Relaxed surfaces of La2ZnO4 (Cmce)

Miller indices refer to the conventional cell with roughly a = 5.5 Å, b = 12.6 Å, c = 5.6 Å. A slab's termination, or an adsorbate's site, needn't be the most stable one. Unless it was free, the lattice is the bulk crystal's, which may come from another functional.

A (100) slab (16 La, 32 O and 8 Zn atoms), relaxed in r2SCAN with the first 24 atoms held:
56
Lattice="5.672 0 0 0 12.5943 0 0 0 26.6413" pbc="T T F"
Zn 0 0 11.945
La 2.753 1.735 11.945
O 0.382 2.295 11.945
O 3.218 4.003 11.945
La 5.589 4.562 11.945
Zn 2.836 6.297 11.945
La 0.083 8.032 11.945
O 2.454 8.592 11.945
O 5.29 10.3 11.945
La 2.919 10.86 11.945
O 4.254 0.208 13.321
O 1.418 6.089 13.321
O 4.254 6.505 13.321
O 1.418 12.386 13.321
Zn 2.836 0 14.696
La 0.083 1.735 14.696
O 2.454 2.295 14.696
O 5.29 4.003 14.696
La 2.919 4.562 14.696
Zn 0 6.297 14.696
La 2.753 8.032 14.696
O 0.382 8.592 14.696
O 3.218 10.3 14.696
La 5.589 10.86 14.696
O 1.85 6.237 8.077
O 0.986 12.534 8.077
Zn 0.192 6.084 9.101
Zn 2.644 12.382 9.101
La 0.201 1.778 9.297
O 5.333 4.099 9.327
La 2.927 4.538 9.327
La 2.635 8.075 9.297
O 3.175 10.396 9.327
La 5.581 10.835 9.327
O 2.429 2.325 9.563
O 0.407 8.623 9.563
O 4.279 0.192 10.281
O 4.229 6.489 10.281
O 1.385 6.07 10.699
O 1.451 12.367 10.699
O 4.287 0.227 15.942
O 4.221 6.525 15.942
O 1.393 6.105 16.361
O 1.443 12.402 16.361
O 3.243 3.972 17.079
O 5.265 10.269 17.079
La 2.745 1.759 17.314
O 0.339 2.198 17.314
La 5.471 4.52 17.344
La 0.091 8.057 17.314
O 2.497 8.495 17.314
La 3.037 10.817 17.344
Zn 5.48 0.213 17.541
Zn 3.028 6.51 17.541
O 3.822 0.061 18.564
O 4.685 6.358 18.564

A (100) slab (16 La, 32 O and 8 Zn atoms), relaxed in r2SCAN with the first 28 atoms held:
56
Lattice="5.672 0 0 0 12.5943 0 0 0 25.2661" pbc="T T F"
Zn 2.836 0 10.57
La 0.083 1.735 10.57
O 2.454 2.295 10.57
O 5.29 4.003 10.57
La 2.919 4.562 10.57
Zn 0 6.297 10.57
La 2.753 8.032 10.57
O 0.382 8.592 10.57
O 3.218 10.3 10.57
La 5.589 10.86 10.57
O 4.254 0.208 11.945
O 1.418 6.089 11.945
O 4.254 6.505 11.945
O 1.418 12.386 11.945
Zn 0 0 13.321
La 2.753 1.735 13.321
O 0.382 2.295 13.321
O 3.218 4.003 13.321
La 5.589 4.562 13.321
Zn 2.836 6.297 13.321
La 0.083 8.032 13.321
O 2.454 8.592 13.321
O 5.29 10.3 13.321
La 2.919 10.86 13.321
O 4.254 0.208 14.696
O 1.418 6.089 14.696
O 4.254 6.505 14.696
O 1.418 12.386 14.696
Zn 0 0 7.58
Zn 2.836 6.297 7.58
La 2.709 1.81 8.056
La 5.545 4.487 8.056
La 0.127 8.107 8.056
La 2.963 10.784 8.056
O 0.458 2.351 8.176
O 3.294 3.946 8.176
O 2.378 8.648 8.176
O 5.214 10.243 8.176
O 4.221 0.201 9.046
O 1.385 6.096 9.046
O 4.287 6.498 9.046
O 1.451 12.393 9.046
O 2.453 2.277 15.691
O 5.289 4.021 15.691
O 0.383 8.574 15.691
O 3.219 10.318 15.691
La 0.114 1.74 16.073
La 2.95 4.557 16.073
La 2.722 8.037 16.073
La 5.558 10.854 16.073
Zn 2.836 0 16.159
Zn 0 6.297 16.159
O 4.411 0.078 17.224
O 1.575 6.219 17.224
O 4.097 6.376 17.224
O 1.261 12.516 17.224

A (110) slab (24 La, 48 O and 12 Zn atoms), relaxed in r2SCAN with the first 34 atoms held:
84
Lattice="6.8716 0 0 0 11.3439 0 0 0 30.7625" pbc="T T F"
La 4.181 0.083 12.167
La 4.181 5.755 12.167
Zn 5.771 2.836 12.861
Zn 5.771 8.508 12.861
La 0.489 5.589 13.555
La 0.489 11.261 13.555
O 1.002 3.218 13.779
O 1.002 8.89 13.779
O 5.03 4.254 14.038
O 5.03 9.926 14.038
O 5.411 1.418 14.204
O 5.411 7.09 14.204
O 2.567 0.382 14.463
O 2.567 6.054 14.463
La 3.08 2.753 14.687
La 3.08 8.425 14.687
Zn 4.67 0 15.381
Zn 4.67 5.672 15.381
La 6.26 2.919 16.076
La 6.26 8.591 16.076
O 6.773 5.29 16.3
O 6.773 10.962 16.3
O 3.929 4.254 16.558
O 3.929 9.926 16.558
O 4.31 1.418 16.725
O 4.31 7.09 16.725
O 1.466 2.454 16.983
O 1.466 8.126 16.983
La 1.979 0.083 17.207
La 1.979 5.755 17.207
Zn 3.569 2.836 17.902
Zn 3.569 8.508 17.902
La 5.159 5.589 18.596
La 5.159 11.261 18.596
Zn 1.451 2.954 8.15
O 3.155 3.649 8.449
O 0.069 4.009 8.828
La 2.613 6.022 8.806
La 2.505 10.852 8.829
O 0.441 9.903 9.047
O 1.103 1.372 9.094
O 3.257 8.594 9.089
O 0.651 7.066 9.154
O 4.592 0.539 9.611
La 5.007 2.895 9.677
La 5.504 8.389 9.691
O 4.659 6.001 9.772
Zn 6.561 0.076 10.031
Zn 6.657 5.596 10.077
La 1.467 2.932 11.149
O 2.104 5.331 11.129
La 1.596 8.508 11.144
O 2.173 10.848 11.274
O 6.218 4.232 11.496
O 6.073 9.945 11.488
O 6.535 1.403 11.609
O 6.503 7.069 11.692
O 3.658 2.565 11.913
O 3.597 8.078 12.188
O 5.743 3.265 18.574
O 5.682 8.779 18.85
O 2.837 4.275 19.071
O 2.805 9.941 19.153
O 3.267 1.399 19.274
O 3.121 7.112 19.266
O 0.295 0.496 19.488
La 0.872 2.836 19.618
O 0.365 6.013 19.634
La 1.001 8.412 19.613
Zn 2.683 5.748 20.686
Zn 2.779 11.268 20.731
O 4.681 5.342 20.991
La 3.836 2.955 21.072
La 4.332 8.449 21.085
O 4.748 10.805 21.151
O 1.818 4.278 21.608
O 2.028 1.441 21.716
O 6.083 2.75 21.673
O 1.365 9.972 21.668
La 6.835 0.492 21.934
O 2.4 7.335 21.934
La 6.727 5.322 21.957
O 6.185 7.695 22.313
Zn 1.017 8.39 22.613

A (131) slab (16 La, 32 O and 8 Zn atoms), relaxed in r2SCAN with the first 22 atoms held:
56
Lattice="7.9012 0 0 -2.157 8.6451 0 0 0 27.2648" pbc="T T F"
La 5.564 8.067 11.903
La 1.732 7.988 11.987
O 1.733 5.259 12.052
Zn -0.242 5.411 12.194
Zn 3.708 5.411 12.194
O 5.684 5.562 12.337
La 5.685 2.834 12.402
La 1.853 2.755 12.486
O 3.555 1.216 13.305
O -0.182 3.907 13.49
O 3.434 7.265 13.573
O 0.153 0.852 13.692
O 3.769 4.21 13.775
O 0.032 6.9 13.96
La 1.734 5.361 14.779
O 5.805 2.554 14.928
La 5.803 5.282 14.863
Zn -0.121 2.705 15.071
Zn 3.829 2.705 15.071
O 1.854 2.857 15.213
La 1.855 0.129 15.278
La 5.925 0.05 15.362
O 5.661 1.53 8.292
O 1.51 3.39 8.521
O 3.987 4.688 8.453
La 3.648 2.396 8.937
La -0.195 2.023 9.157
O 1.595 8.043 9.21
O 5.691 8.078 9.177
Zn 3.541 8.466 9.305
La 1.96 5.44 9.467
Zn -0.288 8.229 9.482
La 5.621 5.536 9.665
O -0.856 3.754 10.519
O 3.705 6.702 10.561
O 1.609 1.16 10.757
O -0.258 6.794 10.798
O 3.803 3.499 10.985
O 5.915 0.814 11.18
O 5.574 7.302 16.085
O -0.215 4.617 16.28
O 3.845 1.322 16.467
O 1.979 6.956 16.508
O -0.117 1.414 16.704
O 4.444 4.362 16.746
La 5.868 2.58 17.6
La 1.627 2.676 17.798
Zn 1.718 8.533 17.783
Zn 5.79 8.296 17.96
O 5.797 0.038 18.088
O 1.992 0.074 18.055
La 3.782 6.093 18.107
La -0.061 5.721 18.327
O 2.077 4.726 18.744
O -0.4 3.428 18.812
O 5.828 6.586 18.973

A (111) slab (12 La, 24 O and 6 Zn atoms), relaxed in r2SCAN with the first 18 atoms held:
42
Lattice="6.8716 0 0 -2.2016 7.5882 0 0 0 26.5732" pbc="T T F"
O 3.668 2.898 11.217
O 5.03 5.636 11.588
Zn 0 0 11.65
O -0.36 1.952 11.712
Zn -1.101 3.794 11.65
O 1.002 4.69 12.083
O 2.103 0.324 12.59
La 4.181 1.275 12.96
La 3.08 4.945 13.07
O 3.929 7.31 13.472
O 5.411 3.627 13.596
La -0.612 5.991 13.998
La 0.489 2.074 14.108
O 2.567 3.024 14.478
O 1.466 6.247 14.985
O 5.03 1.396 15.356
Zn 4.67 3.349 15.418
Zn 3.569 7.143 15.418
O 0.418 2.241 7.928
O -0.7 6.009 7.9
Zn 1.399 0.462 7.958
Zn 0.239 4.243 7.968
O 3.026 0.993 8.962
O 1.928 4.736 9.056
La 4.204 5.479 9.322
La 5.222 1.58 9.411
O -0.954 3.873 9.616
O 0.339 0.125 9.661
La 1.597 2.616 10.216
La 0.555 6.38 10.32
O 2.562 7.257 10.923
O 4.182 5.267 15.469
O 1.011 0.254 15.777
O -0.087 3.721 16.01
La 1.914 4.523 16.737
La 3.069 0.63 16.866
La -0.502 1.809 17.539
O 4.454 3.307 17.582
La 5.182 5.531 17.599
O 3.383 7.136 17.561
O 1.638 2.272 17.812
O 0.438 6.124 17.846
